Relaxed structures from a DFT study of Ru(CH3NC(CH3)NCH2)(Me-amd)(CO)2 adsorbed on Ru(0001)

They can include metastable forms and reference structures, such as a clean host or a free molecule. Learned potentials proposed many of the starting structures, and made any amorphous part.

A slab (C10H17N4O2Ru101), relaxed in rev-vdW-DF2 with the first 50 atoms held:
134
Lattice="13.5531 0 0 -6.7765 11.7373 0 0 0 25" pbc="T T F"
Ru 0 1.565 6
Ru 2.711 1.565 6
Ru 5.421 1.565 6
Ru 8.132 1.565 6
Ru 10.842 1.565 6
Ru -1.355 3.912 6
Ru 1.355 3.912 6
Ru 4.066 3.912 6
Ru 6.777 3.912 6
Ru 9.487 3.912 6
Ru -2.711 6.26 6
Ru 0 6.26 6
Ru 2.711 6.26 6
Ru 5.421 6.26 6
Ru 8.132 6.26 6
Ru -4.066 8.607 6
Ru -1.355 8.607 6
Ru 1.355 8.607 6
Ru 4.066 8.607 6
Ru 6.776 8.607 6
Ru -5.421 10.955 6
Ru -2.711 10.955 6
Ru 0 10.955 6
Ru 2.711 10.955 6
Ru 5.421 10.955 6
Ru 1.355 0.782 8.138
Ru 4.066 0.782 8.138
Ru 6.777 0.782 8.138
Ru 9.487 0.782 8.138
Ru 12.198 0.782 8.138
Ru 0 3.13 8.138
Ru 2.711 3.13 8.138
Ru 5.421 3.13 8.138
Ru 8.132 3.13 8.138
Ru 10.843 3.13 8.138
Ru -1.355 5.477 8.138
Ru 1.355 5.477 8.138
Ru 4.066 5.477 8.138
Ru 6.777 5.477 8.138
Ru 9.487 5.477 8.138
Ru -2.711 7.825 8.138
Ru 0 7.825 8.138
Ru 2.711 7.825 8.138
Ru 5.421 7.825 8.138
Ru 8.132 7.825 8.138
Ru -4.066 10.172 8.138
Ru -1.355 10.172 8.138
Ru 1.355 10.172 8.138
Ru 4.066 10.172 8.138
Ru 6.777 10.172 8.138
Ru 9.473 3.921 10.245
Ru 0.009 1.576 10.269
Ru 2.718 1.567 10.277
Ru 5.426 1.558 10.294
Ru 8.122 1.579 10.254
Ru 10.867 1.572 10.266
Ru -1.355 3.913 10.278
Ru 1.353 3.912 10.28
Ru 4.069 3.91 10.282
Ru 6.768 3.913 10.277
Ru -2.707 6.259 10.273
Ru -0.005 6.255 10.269
Ru 2.708 6.258 10.279
Ru 5.422 6.262 10.279
Ru 8.137 6.268 10.286
Ru -4.074 8.618 10.27
Ru -1.359 8.613 10.275
Ru 1.349 8.603 10.271
Ru 4.07 8.6 10.264
Ru 6.779 8.612 10.271
Ru -5.423 10.944 10.261
Ru 2.703 10.942 10.253
Ru -2.712 10.955 10.274
Ru -0.007 10.957 10.279
Ru 5.434 10.951 10.278
Ru 1.413 0.792 12.307
Ru 4.067 0.777 12.341
Ru 9.438 0.757 12.304
Ru 2.729 3.131 12.331
Ru 5.414 3.14 12.338
Ru 8.11 3.169 12.337
Ru -1.345 5.524 12.325
Ru 1.371 5.496 12.328
Ru 4.071 5.474 12.341
Ru 6.76 5.492 12.34
Ru 9.473 5.504 12.348
Ru -2.708 7.836 12.341
Ru -0.008 7.822 12.34
Ru 2.697 7.797 12.327
Ru 5.434 7.787 12.327
Ru 8.148 7.822 12.341
Ru 1.323 10.125 12.313
Ru -4.051 10.162 12.342
Ru -1.379 10.161 12.341
Ru 12.243 0.74 12.363
Ru 6.781 0.787 12.392
Ru 10.846 3.122 12.406
Ru -0.016 3.161 12.424
Ru 4.018 10.154 12.361
Ru 6.713 10.17 12.508
N 6.301 11.423 14.184
C 8.874 0.729 14.285
C 9.791 3.714 14.267
N 10.937 2.876 14.438
C 5.655 10.215 14.518
N 4.231 10.362 14.452
H 1.121 1.017 14.565
N -0.326 3.34 14.55
H 8.836 3.255 14.584
O 7.717 0.718 14.688
Ru 10.748 0.724 14.709
H 9.888 4.743 14.659
H 1.745 3.301 14.899
H 3.578 8.401 15.007
C 0.605 0.168 15.059
C -1.493 3.342 15.14
H 2.365 9.704 15.124
C 3.424 9.461 15.285
H -5.421 11.131 15.27
C 0.838 3.71 15.364
H 0.949 4.808 15.389
H 7.318 9.182 15.429
H 5.783 8.312 15.509
C 6.239 9.308 15.57
H 0.177 0.547 16.005
H 0.76 3.332 16.396
H 3.657 9.602 16.354
C -1.725 3.816 16.546
C 10.708 0.704 16.568
H 6.049 9.716 16.582
H -1.394 4.861 16.656
H 10.764 3.744 16.8
H -1.164 3.214 17.276
O 10.62 0.701 17.735

A slab (C10H17N4O2Ru101), relaxed in rev-vdW-DF2 with the first 50 atoms held:
134
Lattice="13.5531 0 0 -6.7765 11.7373 0 0 0 25" pbc="T T F"
Ru 0 1.565 6
Ru 2.711 1.565 6
Ru 5.421 1.565 6
Ru 8.132 1.565 6
Ru 10.842 1.565 6
Ru -1.355 3.912 6
Ru 1.355 3.912 6
Ru 4.066 3.912 6
Ru 6.777 3.912 6
Ru 9.487 3.912 6
Ru -2.711 6.26 6
Ru 0 6.26 6
Ru 2.711 6.26 6
Ru 5.421 6.26 6
Ru 8.132 6.26 6
Ru -4.066 8.607 6
Ru -1.355 8.607 6
Ru 1.355 8.607 6
Ru 4.066 8.607 6
Ru 6.776 8.607 6
Ru -5.421 10.955 6
Ru -2.711 10.955 6
Ru 0 10.955 6
Ru 2.711 10.955 6
Ru 5.421 10.955 6
Ru 1.355 0.782 8.138
Ru 4.066 0.782 8.138
Ru 6.777 0.782 8.138
Ru 9.487 0.782 8.138
Ru 12.198 0.782 8.138
Ru 0 3.13 8.138
Ru 2.711 3.13 8.138
Ru 5.421 3.13 8.138
Ru 8.132 3.13 8.138
Ru 10.843 3.13 8.138
Ru -1.355 5.477 8.138
Ru 1.355 5.477 8.138
Ru 4.066 5.477 8.138
Ru 6.777 5.477 8.138
Ru 9.487 5.477 8.138
Ru -2.711 7.825 8.138
Ru 0 7.825 8.138
Ru 2.711 7.825 8.138
Ru 5.421 7.825 8.138
Ru 8.132 7.825 8.138
Ru -4.066 10.172 8.138
Ru -1.355 10.172 8.138
Ru 1.355 10.172 8.138
Ru 4.066 10.172 8.138
Ru 6.777 10.172 8.138
Ru 0 1.564 10.283
Ru 2.698 1.571 10.257
Ru 5.424 1.561 10.257
Ru 8.157 1.584 10.263
Ru 10.85 1.568 10.258
Ru -1.357 3.918 10.275
Ru 1.354 3.915 10.274
Ru 4.069 3.907 10.27
Ru 6.771 3.91 10.282
Ru 9.488 3.91 10.276
Ru -0.003 6.246 10.274
Ru -2.71 6.266 10.281
Ru 2.712 6.257 10.275
Ru 5.422 6.26 10.277
Ru 8.126 6.264 10.275
Ru -4.073 8.613 10.292
Ru -1.36 8.607 10.266
Ru 1.359 8.597 10.259
Ru 4.065 8.61 10.274
Ru 6.776 8.609 10.272
Ru -5.42 10.948 10.278
Ru -2.713 10.96 10.297
Ru 0.001 10.959 10.261
Ru 2.719 10.956 10.261
Ru 5.424 10.954 10.276
Ru 1.308 0.805 12.324
Ru 6.853 0.757 12.339
Ru 12.206 0.779 12.335
Ru -0.008 3.135 12.341
Ru 2.68 3.144 12.328
Ru 10.87 3.131 12.328
Ru -1.361 5.474 12.34
Ru 1.353 5.476 12.337
Ru 4.055 5.499 12.327
Ru 6.756 5.516 12.331
Ru 9.511 5.502 12.321
Ru -2.72 7.8 12.332
Ru 0.006 7.774 12.317
Ru 2.727 7.802 12.335
Ru 5.416 7.835 12.349
Ru 8.114 7.81 12.342
Ru 1.342 10.111 12.345
Ru 4.09 10.158 12.335
Ru 6.75 10.168 12.341
Ru 4.004 0.803 12.399
Ru 9.5 0.785 12.382
Ru 5.408 3.104 12.381
Ru 8.088 3.19 12.401
Ru -1.311 10.128 12.376
Ru -4.092 10.159 12.392
C -3.082 11.731 14.229
N 7.611 0.135 14.292
N -0.778 10.282 14.424
C 0.68 10.438 14.385
C 8.923 0.67 14.463
N 5.446 2.885 14.53
N 7.703 3.571 14.493
H 3.336 2.906 14.574
H 9.666 4.335 14.559
O -3.908 10.892 14.584
Ru 5.533 0.591 14.681
H 8.889 1.687 14.849
H 9.601 0.032 15.041
H 4.093 4.428 15.147
H -0.948 8.259 15.051
C 4.177 3.327 15.157
C 6.584 3.377 15.164
C 8.833 4.139 15.252
H -2.405 9.264 15.267
C -1.311 9.263 15.336
H 2.551 9.802 15.274
H 1.232 8.656 15.459
C 1.473 9.726 15.46
H 8.556 5.09 15.733
H 9.207 3.444 16.024
H 4.049 2.948 16.183
H -1.021 9.476 16.378
C 5.275 0.547 16.532
H 1.249 10.148 16.459
C 6.517 3.718 16.631
H 6.384 4.806 16.757
H 5.688 3.215 17.132
H 7.444 3.439 17.146
O 5.067 0.515 17.679

A slab (C10H17N4O2Ru101), relaxed in rev-vdW-DF2 with the first 50 atoms held:
134
Lattice="13.5531 0 0 -6.7765 11.7373 0 0 0 25" pbc="T T F"
Ru 0 1.565 6
Ru 2.711 1.565 6
Ru 5.421 1.565 6
Ru 8.132 1.565 6
Ru 10.842 1.565 6
Ru -1.355 3.912 6
Ru 1.355 3.912 6
Ru 4.066 3.912 6
Ru 6.777 3.912 6
Ru 9.487 3.912 6
Ru -2.711 6.26 6
Ru 0 6.26 6
Ru 2.711 6.26 6
Ru 5.421 6.26 6
Ru 8.132 6.26 6
Ru -4.066 8.607 6
Ru -1.355 8.607 6
Ru 1.355 8.607 6
Ru 4.066 8.607 6
Ru 6.776 8.607 6
Ru -5.421 10.955 6
Ru -2.711 10.955 6
Ru 0 10.955 6
Ru 2.711 10.955 6
Ru 5.421 10.955 6
Ru 1.355 0.782 8.138
Ru 4.066 0.782 8.138
Ru 6.777 0.782 8.138
Ru 9.487 0.782 8.138
Ru 12.198 0.782 8.138
Ru 0 3.13 8.138
Ru 2.711 3.13 8.138
Ru 5.421 3.13 8.138
Ru 8.132 3.13 8.138
Ru 10.843 3.13 8.138
Ru -1.355 5.477 8.138
Ru 1.355 5.477 8.138
Ru 4.066 5.477 8.138
Ru 6.777 5.477 8.138
Ru 9.487 5.477 8.138
Ru -2.711 7.825 8.138
Ru 0 7.825 8.138
Ru 2.711 7.825 8.138
Ru 5.421 7.825 8.138
Ru 8.132 7.825 8.138
Ru -4.066 10.172 8.138
Ru -1.355 10.172 8.138
Ru 1.355 10.172 8.138
Ru 4.066 10.172 8.138
Ru 6.777 10.172 8.138
Ru 0.018 6.25 10.242
Ru 2.722 10.956 10.247
Ru -0.002 1.56 10.274
Ru 2.706 1.566 10.28
Ru 5.42 1.57 10.264
Ru 8.119 1.574 10.261
Ru 10.853 1.574 10.268
Ru -1.354 3.901 10.267
Ru 1.36 3.915 10.265
Ru 4.061 3.922 10.285
Ru 6.776 3.912 10.271
Ru 9.479 3.913 10.276
Ru -2.729 6.263 10.271
Ru 2.708 6.267 10.275
Ru 5.404 6.264 10.273
Ru 8.129 6.259 10.266
Ru -4.073 8.609 10.272
Ru -1.36 8.61 10.299
Ru 1.352 8.614 10.267
Ru 4.06 8.608 10.27
Ru 6.773 8.601 10.286
Ru -5.415 10.952 10.277
Ru -2.706 10.953 10.278
Ru 0.005 10.957 10.291
Ru 5.428 10.957 10.272
Ru 1.365 0.771 12.341
Ru 4.032 0.811 12.329
Ru 9.538 0.824 12.299
Ru 12.207 0.786 12.332
Ru -0.003 3.101 12.327
Ru 2.709 3.124 12.34
Ru 5.42 3.146 12.34
Ru 8.123 3.143 12.339
Ru 10.841 3.131 12.335
Ru -1.379 5.424 12.282
Ru 4.069 5.447 12.346
Ru 9.462 5.436 12.326
Ru 6.763 5.478 12.339
Ru -0.078 7.725 12.35
Ru 5.453 7.831 12.339
Ru 8.098 7.822 12.33
Ru -4.083 10.182 12.332
Ru 4.115 10.188 12.322
Ru 6.788 10.18 12.339
Ru 6.749 0.786 12.415
Ru 1.32 5.468 12.415
Ru -2.744 7.804 12.399
Ru -1.36 10.204 12.422
Ru 1.432 10.296 12.367
Ru 2.739 7.85 12.546
N -0.276 7.069 14.322
C 3.349 7.745 14.32
C 0.601 5.885 14.423
N 1.294 10.916 14.364
C 0.032 11.668 14.418
N -2.583 7.475 14.485
Ru 0.569 9.038 14.534
N -0.923 10.528 14.453
H 9.523 0.709 14.708
H 0.052 5.023 14.835
H -4.565 8.094 14.807
H 1.504 6.081 15.018
C -1.471 7.062 15.045
H 3.29 10.758 14.991
C 2.442 11.447 15.098
H -2.627 11.537 15.212
C -3.799 7.482 15.307
H -2.683 9.764 15.279
H 7.449 1.732 15.41
H 9.354 6.459 15.416
O 3.796 7.639 15.397
C -2.028 10.63 15.409
C 6.682 0.956 15.526
H 5.708 1.459 15.472
H 2.203 11.562 16.168
H -3.621 7.902 16.311
C 1.018 8.86 16.341
H -1.651 10.656 16.445
H 6.79 0.496 16.527
C -1.422 6.538 16.453
H -2.048 5.636 16.551
H -0.396 6.293 16.744
H -1.811 7.286 17.159
O 1.335 8.714 17.454

A slab (C10H17N4O2Ru101), relaxed in rev-vdW-DF2 with the first 50 atoms held:
134
Lattice="13.5531 0 0 -6.7765 11.7373 0 0 0 25" pbc="T T F"
Ru 0 1.565 6
Ru 2.711 1.565 6
Ru 5.421 1.565 6
Ru 8.132 1.565 6
Ru 10.842 1.565 6
Ru -1.355 3.912 6
Ru 1.355 3.912 6
Ru 4.066 3.912 6
Ru 6.777 3.912 6
Ru 9.487 3.912 6
Ru -2.711 6.26 6
Ru 0 6.26 6
Ru 2.711 6.26 6
Ru 5.421 6.26 6
Ru 8.132 6.26 6
Ru -4.066 8.607 6
Ru -1.355 8.607 6
Ru 1.355 8.607 6
Ru 4.066 8.607 6
Ru 6.776 8.607 6
Ru -5.421 10.955 6
Ru -2.711 10.955 6
Ru 0 10.955 6
Ru 2.711 10.955 6
Ru 5.421 10.955 6
Ru 1.355 0.782 8.138
Ru 4.066 0.782 8.138
Ru 6.777 0.782 8.138
Ru 9.487 0.782 8.138
Ru 12.198 0.782 8.138
Ru 0 3.13 8.138
Ru 2.711 3.13 8.138
Ru 5.421 3.13 8.138
Ru 8.132 3.13 8.138
Ru 10.843 3.13 8.138
Ru -1.355 5.477 8.138
Ru 1.355 5.477 8.138
Ru 4.066 5.477 8.138
Ru 6.777 5.477 8.138
Ru 9.487 5.477 8.138
Ru -2.711 7.825 8.138
Ru 0 7.825 8.138
Ru 2.711 7.825 8.138
Ru 5.421 7.825 8.138
Ru 8.132 7.825 8.138
Ru -4.066 10.172 8.138
Ru -1.355 10.172 8.138
Ru 1.355 10.172 8.138
Ru 4.066 10.172 8.138
Ru 6.777 10.172 8.138
Ru -0.02 1.578 10.245
Ru -5.422 10.944 10.246
Ru 2.719 1.591 10.267
Ru 5.418 1.562 10.287
Ru 8.125 1.562 10.271
Ru 10.843 1.561 10.274
Ru -1.355 3.915 10.269
Ru 1.348 3.908 10.267
Ru 4.071 3.902 10.283
Ru 6.775 3.908 10.279
Ru 9.485 3.907 10.282
Ru -2.712 6.261 10.271
Ru -0.006 6.264 10.261
Ru 2.701 6.265 10.272
Ru 5.427 6.263 10.273
Ru 8.131 6.261 10.281
Ru -4.065 8.601 10.269
Ru -1.348 8.607 10.275
Ru 1.354 8.607 10.266
Ru 4.067 8.612 10.275
Ru 6.772 8.61 10.285
Ru 2.715 10.948 10.277
Ru -2.713 10.964 10.277
Ru 0.004 10.957 10.274
Ru 5.419 10.95 10.289
Ru 1.34 0.724 12.289
Ru 6.817 0.76 12.326
Ru 9.469 0.771 12.34
Ru 12.156 0.791 12.348
Ru 8.157 3.125 12.326
Ru 10.793 3.134 12.336
Ru -1.399 5.503 12.32
Ru 4.104 5.52 12.307
Ru 6.79 5.49 12.33
Ru 9.495 5.483 12.338
Ru -2.703 7.813 12.331
Ru 0.008 7.83 12.339
Ru 2.708 7.839 12.332
Ru 5.413 7.819 12.339
Ru 8.14 7.8 12.333
Ru -4.041 10.133 12.312
Ru -1.333 10.139 12.322
Ru 1.37 10.167 12.344
Ru 4.054 10.165 12.341
Ru 4.104 0.773 12.42
Ru 5.431 3.101 12.419
Ru 2.681 3.204 12.415
Ru 1.397 5.48 12.363
Ru 6.796 10.151 12.384
Ru -0.048 3.113 12.537
N 1.957 4.433 14.109
C -5.488 11.703 14.186
C -0.882 2.2 14.389
C 0.619 4.062 14.437
N 0.451 2.663 14.51
N 5.406 2.845 14.533
N 4.258 0.782 14.572
H 12.57 1.118 14.604
H 6.144 4.811 14.649
O -6.108 10.724 14.604
Ru 2.239 1.552 14.706
H 3.743 5.354 14.733
H -3.051 10.481 14.664
H 11.889 2.79 14.881
H -1.35 10.806 15.097
C 5.017 1.781 15.202
C 2.765 5.068 15.16
H 0.022 6 15.168
C -2.387 11.18 15.192
C 6.103 3.907 15.277
H -1.248 4.775 15.291
C -0.167 4.94 15.384
H 7.142 3.614 15.503
H 2.292 5.988 15.538
H 2.937 4.364 15.995
H 5.58 4.173 16.209
H -2.689 11.174 16.25
H 0.127 4.721 16.427
H 6.288 0.831 16.628
C 2.031 1.474 16.557
C 5.443 1.541 16.627
H 5.78 2.453 17.123
H 4.637 1.103 17.226
O 1.818 1.397 17.703

A slab (C10H17N4O2Ru101), relaxed in rev-vdW-DF2 with the first 50 atoms held:
134
Lattice="13.5531 0 0 -6.7765 11.7373 0 0 0 25" pbc="T T F"
Ru 0 1.565 6
Ru 2.711 1.565 6
Ru 5.421 1.565 6
Ru 8.132 1.565 6
Ru 10.842 1.565 6
Ru -1.355 3.912 6
Ru 1.355 3.912 6
Ru 4.066 3.912 6
Ru 6.777 3.912 6
Ru 9.487 3.912 6
Ru -2.711 6.26 6
Ru 0 6.26 6
Ru 2.711 6.26 6
Ru 5.421 6.26 6
Ru 8.132 6.26 6
Ru -4.066 8.607 6
Ru -1.355 8.607 6
Ru 1.355 8.607 6
Ru 4.066 8.607 6
Ru 6.776 8.607 6
Ru -5.421 10.955 6
Ru -2.711 10.955 6
Ru 0 10.955 6
Ru 2.711 10.955 6
Ru 5.421 10.955 6
Ru 1.355 0.782 8.138
Ru 4.066 0.782 8.138
Ru 6.777 0.782 8.138
Ru 9.487 0.782 8.138
Ru 12.198 0.782 8.138
Ru 0 3.13 8.138
Ru 2.711 3.13 8.138
Ru 5.421 3.13 8.138
Ru 8.132 3.13 8.138
Ru 10.843 3.13 8.138
Ru -1.355 5.477 8.138
Ru 1.355 5.477 8.138
Ru 4.066 5.477 8.138
Ru 6.777 5.477 8.138
Ru 9.487 5.477 8.138
Ru -2.711 7.825 8.138
Ru 0 7.825 8.138
Ru 2.711 7.825 8.138
Ru 5.421 7.825 8.138
Ru 8.132 7.825 8.138
Ru -4.066 10.172 8.138
Ru -1.355 10.172 8.138
Ru 1.355 10.172 8.138
Ru 4.066 10.172 8.138
Ru 6.777 10.172 8.138
Ru 10.827 1.574 10.247
Ru -0.018 1.58 10.268
Ru 2.698 1.563 10.267
Ru 5.424 1.571 10.269
Ru 8.127 1.561 10.292
Ru -1.356 3.914 10.277
Ru 1.359 3.91 10.285
Ru 4.064 3.905 10.274
Ru 6.778 3.917 10.277
Ru 9.485 3.915 10.278
Ru -2.708 6.264 10.278
Ru 0.004 6.261 10.269
Ru 2.706 6.261 10.274
Ru 5.419 6.264 10.277
Ru 8.134 6.26 10.275
Ru -4.067 8.605 10.277
Ru -1.351 8.61 10.275
Ru 1.359 8.611 10.274
Ru 4.066 8.609 10.277
Ru 6.777 8.591 10.258
Ru -5.414 10.954 10.261
Ru -2.71 10.955 10.265
Ru -0.002 10.954 10.274
Ru 2.711 10.96 10.272
Ru 5.415 10.957 10.265
Ru 9.487 0.78 12.336
Ru 8.142 3.141 12.338
Ru 10.826 3.132 12.327
Ru 5.459 3.166 12.326
Ru -1.367 5.509 12.323
Ru 1.362 5.52 12.325
Ru 4.079 5.504 12.326
Ru 6.784 5.487 12.338
Ru 9.49 5.478 12.339
Ru -2.697 7.803 12.334
Ru 0.008 7.826 12.344
Ru 2.711 7.83 12.346
Ru 5.42 7.823 12.337
Ru 8.13 7.803 12.334
Ru -1.328 10.138 12.322
Ru 1.369 10.168 12.339
Ru 4.044 10.154 12.332
Ru 6.794 10.167 12.342
Ru 1.298 0.719 12.366
Ru 4.139 0.785 12.396
Ru 6.814 0.787 12.355
Ru 12.181 0.763 12.363
Ru 2.709 3.142 12.393
Ru 0.024 3.163 12.399
Ru -4.045 10.162 12.4
N -6.336 11.361 14.037
C 4.679 0.716 14.332
C 12.723 0.259 14.369
N 2.603 3.111 14.55
N 0.256 3.342 14.499
N -4.214 10.498 14.525
H 11.727 3.105 14.658
H 4.697 3.338 14.685
Ru 2.697 0.91 14.758
H 5.243 11.287 14.836
O 5.684 0.577 14.975
H 12.862 1.144 15.006
H 3.784 4.83 15.032
H -2.36 9.632 14.98
C -5.419 10.969 15.031
C 1.391 3.453 15.161
C -1.004 3.58 15.22
C 3.794 3.732 15.175
H -1.226 4.66 15.28
H -3.771 8.629 15.402
C -3.377 9.66 15.394
H -1.001 3.143 16.23
H 3.882 3.498 16.247
H 7.074 9.53 16.193
C -5.99 10.509 16.343
H -3.32 10.051 16.42
C 1.447 4.049 16.544
H 1.93 5.038 16.479
C 2.998 0.999 16.59
H 6.806 11.218 16.698
H 0.457 4.198 16.977
H -5.225 10.405 17.119
H 2.04 3.435 17.233
O 3.209 1.053 17.738
